Relaxed structures from a DFT study of an adlayer of Cp on Si-terminated C54-TiSi2(111)

They can include metastable forms and reference structures, such as a clean host or a free molecule. Learned potentials proposed many of the starting structures, and made any amorphous part.

A slab (60 C, 60 H, 64 Si and 32 Ti atoms), relaxed in rev-vdW-DF2 with the first 40 atoms held:
216
Lattice="13.9682 0 0 -5.9337 13.0041 0 0 0 25" pbc="T T F"
Si 10.981 0.555 6
Si 1.509 2.181 6
Si 6.006 3.806 6
Si 10.502 5.432 6
Si 1.03 7.057 6
Si 5.526 8.683 6
Si -3.946 10.308 6
Si 0.551 11.934 6
Si 8.08 1.548 6.934
Si -1.392 3.174 6.934
Si 3.104 4.799 6.934
Si 7.601 6.425 6.934
Si -1.871 8.05 6.934
Si 2.625 9.676 6.934
Si 7.122 11.301 6.934
Si -2.35 12.927 6.934
Ti 13.449 0.798 7.256
Ti 3.977 2.423 7.256
Ti 8.473 4.049 7.256
Ti -0.999 5.674 7.256
Ti 3.498 7.3 7.256
Ti 7.994 8.925 7.256
Ti -1.478 10.551 7.256
Ti 3.019 12.176 7.256
Ti 6.051 0.165 8.19
Ti 10.548 1.791 8.19
Ti 1.076 3.416 8.19
Ti 5.572 5.042 8.19
Ti 10.068 6.667 8.19
Ti 0.597 8.293 8.19
Ti 5.093 9.918 8.19
Ti -4.379 11.544 8.19
Si 1.948 1.04 8.512
Si 6.445 2.666 8.512
Si 10.941 4.291 8.512
Si 1.469 5.917 8.512
Si 5.965 7.542 8.512
Si -3.506 9.168 8.512
Si 0.99 10.793 8.512
Si 5.486 12.419 8.512
Si 8.49 0.466 9.449
Si 3.514 3.717 9.449
Si -1.461 6.968 9.449
Si 7.532 10.219 9.449
Si 12.993 2.094 9.472
Si 8.017 5.345 9.472
Si 3.042 8.596 9.472
Si -1.934 11.847 9.472
Si 8.842 2.905 9.72
Si 3.867 6.156 9.72
Si -1.109 9.407 9.72
Si 7.884 12.658 9.721
Si 4.34 1.305 9.751
Si -0.635 4.556 9.751
Si 8.357 7.807 9.751
Si 3.382 11.058 9.751
Si 1.472 2.265 10.512
Si 10.465 5.516 10.512
Si 5.49 8.767 10.512
Si 0.514 12.018 10.512
Si 10.914 0.641 10.592
Si 5.939 3.892 10.592
Si 0.963 7.143 10.592
Si -4.012 10.394 10.592
Ti 11.295 3.14 11.129
Ti 6.319 6.391 11.128
Ti 1.344 9.642 11.129
Ti -3.632 12.893 11.129
Ti 6.84 1.485 11.239
Ti 1.865 4.736 11.239
Ti -3.111 7.987 11.239
Ti 5.882 11.238 11.239
Ti 13.42 0.887 11.854
Ti 3.931 2.537 11.934
Ti 8.445 4.138 11.854
Ti -1.045 5.788 11.934
Ti 3.469 7.389 11.854
Ti 7.948 9.039 11.933
Ti -1.506 10.64 11.854
Ti 2.972 12.29 11.933
Si 9.302 1.766 12.248
Si 4.327 5.018 12.248
Si -0.649 8.269 12.248
Si 8.344 11.52 12.248
Si 4.605 0.175 12.404
Si -0.37 3.426 12.404
Si 8.623 6.677 12.403
Si 3.648 9.928 12.403
Si 1.57 2.196 12.998
Si 10.562 5.447 12.998
Si 5.587 8.697 12.997
Si 0.612 11.949 12.997
Si 11.156 0.357 13.128
Si 6.181 3.607 13.128
Si 1.205 6.859 13.129
Si -3.77 10.111 13.128
H 3.686 2.188 13.875
H -1.29 5.439 13.875
H 7.703 8.69 13.875
H 2.728 11.941 13.875
C 4.105 1.131 14.065
C -0.87 4.383 14.065
C 8.123 7.634 14.065
C 3.147 10.885 14.065
H 11.213 3.147 14.165
H 6.238 6.397 14.164
H 1.262 9.649 14.165
H -3.714 12.901 14.165
C 3.062 0.309 14.711
C 12.055 3.56 14.711
C 7.08 6.81 14.711
C 2.104 10.062 14.711
H 5.771 0.047 14.856
H 12.078 1.585 14.909
C 1.456 2.344 14.908
H 0.795 3.299 14.856
H 7.104 4.835 14.908
C 10.449 5.595 14.908
H 9.788 6.549 14.855
H 2.128 8.087 14.91
C 5.473 8.845 14.908
H 4.812 9.798 14.854
H -2.849 11.339 14.909
C 0.498 12.096 14.907
C 11.366 0.755 15.089
H 5.934 1.975 15.09
C 6.392 4.005 15.089
H 0.958 5.227 15.09
C 1.416 7.257 15.09
H 9.951 8.478 15.09
C -3.561 10.509 15.089
H 4.977 11.727 15.089
H -0.139 0.818 15.178
C 5.029 1.409 15.193
H 9.471 1.978 15.162
H 8.854 4.068 15.181
C 0.053 4.661 15.193
H 4.497 5.229 15.163
H 3.878 7.317 15.176
C 9.046 7.912 15.193
H -0.479 8.481 15.164
H -1.099 10.57 15.174
C 4.071 11.163 15.193
H 8.511 11.732 15.162
H 8.102 0.399 15.689
C 10.153 1.33 15.708
C 0.584 1.455 15.661
H 3.129 3.651 15.687
C 5.179 4.58 15.709
C 9.578 4.706 15.663
H -1.847 6.904 15.685
C 0.203 7.832 15.709
C 4.601 7.955 15.661
H 7.144 10.153 15.688
C -4.775 11.084 15.708
C -0.375 11.207 15.659
C 2.36 2.927 15.915
C -2.615 6.179 15.914
C 6.376 9.427 15.916
C 1.4 12.678 15.916
C 3.32 0.205 16.05
C 12.313 3.456 16.05
C 7.338 6.707 16.049
C 2.363 9.958 16.05
H 7.91 2.638 16.145
H 2.933 5.89 16.146
H -2.043 9.144 16.147
H 6.951 12.394 16.147
C 7.002 3.226 16.207
C 2.026 6.478 16.208
C -2.951 9.731 16.208
C 6.042 12.981 16.208
C 4.484 0.965 16.363
C -0.491 4.217 16.363
C 8.502 7.468 16.363
C 3.527 10.719 16.363
H 11.723 2.897 16.769
H 6.748 6.147 16.768
H 1.772 9.4 16.769
H -3.205 12.651 16.769
C 10.105 1.005 17.029
C 0.831 1.61 16.997
C 5.132 4.254 17.029
C 9.826 4.862 16.999
C 0.156 7.506 17.03
C 4.848 8.108 16.997
C -4.822 10.758 17.029
C -0.13 11.36 16.996
C 1.927 2.541 17.151
C 10.922 5.793 17.151
C 5.943 9.04 17.152
C 0.966 12.291 17.151
C 11.247 0.173 17.341
C 6.274 3.422 17.34
C 1.297 6.674 17.341
C -3.681 9.927 17.341
H 4.901 1.108 17.356
H -0.074 4.36 17.356
H 8.919 7.611 17.355
H 3.945 10.861 17.355
H 9.338 1.313 17.741
H 4.365 4.563 17.741
H -0.611 7.815 17.742
H 8.378 11.067 17.74
H 0.302 1.111 17.81
H 9.298 4.363 17.812
H 4.319 7.608 17.809
H -0.66 10.861 17.807
H 2.341 2.872 18.105
H -2.632 6.125 18.105
H 6.357 9.37 18.106
H 1.379 12.621 18.106
H 6.505 3.009 18.323
H 1.528 6.261 18.324
H -3.45 9.515 18.324
H 5.544 12.765 18.324

A slab (60 C, 60 H, 64 Si and 32 Ti atoms), relaxed in rev-vdW-DF2 with the first 40 atoms held:
216
Lattice="13.9682 0 0 -5.9337 13.0041 0 0 0 25" pbc="T T F"
Si 10.981 0.555 6
Si 1.509 2.181 6
Si 6.006 3.806 6
Si 10.502 5.432 6
Si 1.03 7.057 6
Si 5.526 8.683 6
Si -3.946 10.308 6
Si 0.551 11.934 6
Si 8.08 1.548 6.934
Si -1.392 3.174 6.934
Si 3.104 4.799 6.934
Si 7.601 6.425 6.934
Si -1.871 8.05 6.934
Si 2.625 9.676 6.934
Si 7.122 11.301 6.934
Si -2.35 12.927 6.934
Ti 13.449 0.798 7.256
Ti 3.977 2.423 7.256
Ti 8.473 4.049 7.256
Ti -0.999 5.674 7.256
Ti 3.498 7.3 7.256
Ti 7.994 8.925 7.256
Ti -1.478 10.551 7.256
Ti 3.019 12.176 7.256
Ti 6.051 0.165 8.19
Ti 10.548 1.791 8.19
Ti 1.076 3.416 8.19
Ti 5.572 5.042 8.19
Ti 10.068 6.667 8.19
Ti 0.597 8.293 8.19
Ti 5.093 9.918 8.19
Ti -4.379 11.544 8.19
Si 1.948 1.04 8.512
Si 6.445 2.666 8.512
Si 10.941 4.291 8.512
Si 1.469 5.917 8.512
Si 5.965 7.542 8.512
Si -3.506 9.168 8.512
Si 0.99 10.793 8.512
Si 5.486 12.419 8.512
Si 8.49 0.467 9.449
Si 3.514 3.718 9.449
Si -1.461 6.969 9.449
Si 7.531 10.22 9.449
Si 12.992 2.094 9.472
Si 8.017 5.345 9.472
Si 3.042 8.596 9.472
Si -1.934 11.847 9.472
Si 8.842 2.905 9.721
Si 3.867 6.156 9.72
Si -1.109 9.407 9.72
Si 7.884 12.659 9.72
Si 4.34 1.305 9.751
Si -0.636 4.556 9.751
Si 8.357 7.807 9.751
Si 3.381 11.058 9.751
Si 1.473 2.266 10.512
Si 10.465 5.517 10.512
Si 5.49 8.768 10.512
Si 0.515 12.019 10.512
Si 10.913 0.641 10.591
Si 5.938 3.892 10.591
Si 0.962 7.143 10.591
Si -4.013 10.395 10.591
Ti 11.294 3.14 11.13
Ti 6.318 6.391 11.13
Ti 1.343 9.642 11.13
Ti -3.633 12.893 11.129
Ti 6.84 1.486 11.239
Ti 1.864 4.737 11.239
Ti -3.111 7.988 11.239
Ti 5.882 11.239 11.239
Ti 13.42 0.888 11.853
Ti 3.929 2.538 11.933
Ti 8.444 4.139 11.853
Ti -1.046 5.789 11.933
Ti 3.469 7.39 11.853
Ti 7.946 9.04 11.933
Ti -1.507 10.641 11.853
Ti 2.971 12.291 11.932
Si 9.299 1.768 12.248
Si 4.324 5.019 12.248
Si -0.652 8.27 12.248
Si 8.341 11.521 12.248
Si 4.606 0.176 12.402
Si -0.369 3.427 12.401
Si 8.624 6.679 12.402
Si 3.649 9.93 12.401
Si 1.567 2.19 12.999
Si 10.559 5.44 12.999
Si 5.584 8.691 12.999
Si 0.608 11.943 12.999
Si 11.155 0.366 13.128
Si 6.179 3.616 13.128
Si 1.204 6.868 13.128
Si -3.771 10.117 13.127
H 3.688 2.191 13.872
H -1.286 5.443 13.872
H 7.706 8.693 13.873
H 2.731 11.945 13.872
C 4.111 1.136 14.063
C -0.864 4.388 14.062
C 8.129 7.638 14.063
C 3.154 10.89 14.062
H 11.22 3.155 14.174
H 6.244 6.405 14.173
H 1.268 9.657 14.174
H -3.707 12.906 14.172
C 3.07 0.315 14.715
C 12.064 3.568 14.716
C 7.088 6.818 14.716
C 2.113 10.07 14.716
H 5.775 0.054 14.854
H 12.091 1.591 14.905
C 1.462 2.349 14.909
H 0.799 3.302 14.854
H 7.114 4.842 14.905
C 10.455 5.601 14.909
H 9.791 6.554 14.854
H 2.139 8.094 14.905
C 5.479 8.851 14.909
H 4.816 9.803 14.854
H -2.836 11.344 14.904
C 0.506 12.105 14.908
C 11.372 0.768 15.089
H 5.943 1.983 15.077
C 6.396 4.018 15.088
H 0.971 5.231 15.074
C 1.421 7.27 15.089
H 9.962 8.483 15.078
C -3.554 10.519 15.088
H 4.988 11.734 15.074
H -0.134 0.829 15.221
C 5.038 1.418 15.186
H 9.49 2.012 15.164
H 8.858 4.083 15.227
C 0.065 4.669 15.185
H 4.511 5.259 15.161
H 3.883 7.332 15.226
C 9.056 7.92 15.187
H -0.462 8.514 15.161
H -1.092 10.587 15.229
C 4.082 11.172 15.185
H 8.529 11.76 15.163
H 8.124 0.417 15.642
H 3.145 3.664 15.65
H -1.828 6.917 15.644
H 7.163 10.167 15.646
C 10.165 1.355 15.709
C 0.599 1.47 15.684
C 5.187 4.604 15.707
C 9.593 4.724 15.687
C 0.213 7.858 15.707
C 4.617 7.973 15.687
C -4.763 11.104 15.707
C -0.356 11.228 15.688
C 2.377 2.945 15.898
C -2.596 6.199 15.895
C 6.395 9.448 15.896
C 1.423 12.703 15.893
C 3.333 0.216 16.053
H 7.9 2.638 16.147
C 12.327 3.47 16.054
H 2.923 5.889 16.148
C 7.35 6.719 16.054
H -2.048 9.139 16.144
C 2.376 9.972 16.054
H 6.942 12.39 16.146
C 6.999 3.237 16.208
C 2.023 6.489 16.209
C -2.949 9.738 16.206
C 6.042 12.989 16.208
C 4.497 0.979 16.36
C -0.475 4.232 16.359
C 8.515 7.482 16.36
C 3.541 10.735 16.359
H 11.74 2.914 16.777
H 6.762 6.163 16.776
H 1.788 9.417 16.777
H -3.189 12.664 16.776
C 10.115 1.032 17.03
C 0.861 1.643 17.015
C 5.137 4.281 17.028
C 9.858 4.899 17.017
C 0.162 7.535 17.028
C 4.88 8.148 17.017
C -4.811 10.781 17.029
C -0.091 11.405 17.018
C 1.96 2.575 17.144
C 10.957 5.831 17.142
C 5.979 9.08 17.143
C 1.008 12.337 17.142
C 11.25 0.19 17.341
C 6.272 3.441 17.341
H -0.055 4.379 17.349
C 1.296 6.694 17.341
C -3.675 9.941 17.34
H 3.962 10.882 17.349
H 4.917 1.127 17.351
H 8.935 7.629 17.351
H 9.353 1.351 17.742
H 4.373 4.598 17.74
H -0.602 7.854 17.739
H 8.394 11.098 17.741
H 0.34 1.156 17.84
H 9.338 4.414 17.844
H 4.36 7.662 17.843
H -0.611 10.92 17.845
H 2.386 2.917 18.088
H -2.583 6.175 18.085
H 6.407 9.424 18.087
H 1.437 12.681 18.084
H 6.5 3.027 18.324
H 1.523 6.28 18.325
H -3.446 9.527 18.323
H 5.544 12.78 18.325

A slab (64 Si and 32 Ti atoms), relaxed in rev-vdW-DF2 with the first 40 atoms held:
96
Lattice="13.9682 0 0 -5.9337 13.0041 0 0 0 25" pbc="T T F"
Si 10.981 0.555 6
Si 1.509 2.181 6
Si 6.006 3.806 6
Si 10.502 5.432 6
Si 1.03 7.057 6
Si 5.526 8.683 6
Si -3.946 10.308 6
Si 0.551 11.934 6
Si 8.08 1.548 6.934
Si -1.392 3.174 6.934
Si 3.104 4.799 6.934
Si 7.601 6.425 6.934
Si -1.871 8.05 6.934
Si 2.625 9.676 6.934
Si 7.122 11.301 6.934
Si -2.35 12.927 6.934
Ti 13.449 0.798 7.256
Ti 3.977 2.423 7.256
Ti 8.473 4.049 7.256
Ti -0.999 5.674 7.256
Ti 3.498 7.3 7.256
Ti 7.994 8.925 7.256
Ti -1.478 10.551 7.256
Ti 3.019 12.176 7.256
Ti 6.051 0.165 8.19
Ti 10.548 1.791 8.19
Ti 1.076 3.416 8.19
Ti 5.572 5.042 8.19
Ti 10.068 6.667 8.19
Ti 0.597 8.293 8.19
Ti 5.093 9.918 8.19
Ti -4.379 11.544 8.19
Si 1.948 1.04 8.512
Si 6.445 2.666 8.512
Si 10.941 4.291 8.512
Si 1.469 5.917 8.512
Si 5.965 7.542 8.512
Si -3.506 9.168 8.512
Si 0.99 10.793 8.512
Si 5.486 12.419 8.512
Si 8.505 0.453 9.455
Si 13.002 2.079 9.457
Si 3.531 3.704 9.456
Si 8.027 5.33 9.456
Si -1.445 6.956 9.455
Si 3.051 8.581 9.456
Si 7.548 10.206 9.455
Si -1.924 11.832 9.456
Si 4.335 1.293 9.736
Si 8.832 2.919 9.735
Si -0.641 4.545 9.735
Si 3.856 6.17 9.736
Si 8.353 7.796 9.736
Si -1.119 9.421 9.736
Si 3.377 11.047 9.736
Si 7.874 12.672 9.737
Si 10.918 0.664 10.543
Si 1.442 2.29 10.542
Si 5.938 3.916 10.542
Si 10.436 5.541 10.542
Si 0.963 7.166 10.543
Si 5.459 8.792 10.542
Si -4.012 10.417 10.542
Si 0.484 12.043 10.543
Ti 6.814 1.527 11.133
Ti 11.312 3.153 11.133
Ti 1.841 4.777 11.134
Ti 6.337 6.403 11.134
Ti -3.134 8.028 11.134
Ti 1.362 9.654 11.134
Ti 5.858 11.278 11.134
Ti -3.614 12.905 11.134
Ti 13.363 0.934 11.902
Ti 3.891 2.558 11.9
Ti 8.388 4.184 11.9
Ti -1.085 5.81 11.9
Ti 3.412 7.435 11.9
Ti 7.909 9.061 11.9
Ti -1.563 10.686 11.9
Ti 2.933 12.312 11.901
Si 4.694 0.218 12.264
Si 9.189 1.843 12.261
Si -0.281 3.47 12.263
Si 4.216 5.096 12.265
Si 8.712 6.721 12.263
Si -0.76 8.347 12.264
Si 3.737 9.972 12.264
Si 8.231 11.598 12.264
Si 11.067 0.453 12.904
Si 1.595 2.076 12.902
Si 6.092 3.703 12.901
Si 10.588 5.328 12.901
Si 1.117 6.954 12.903
Si 5.613 8.58 12.901
Si -3.859 10.207 12.902
Si 0.637 11.83 12.902
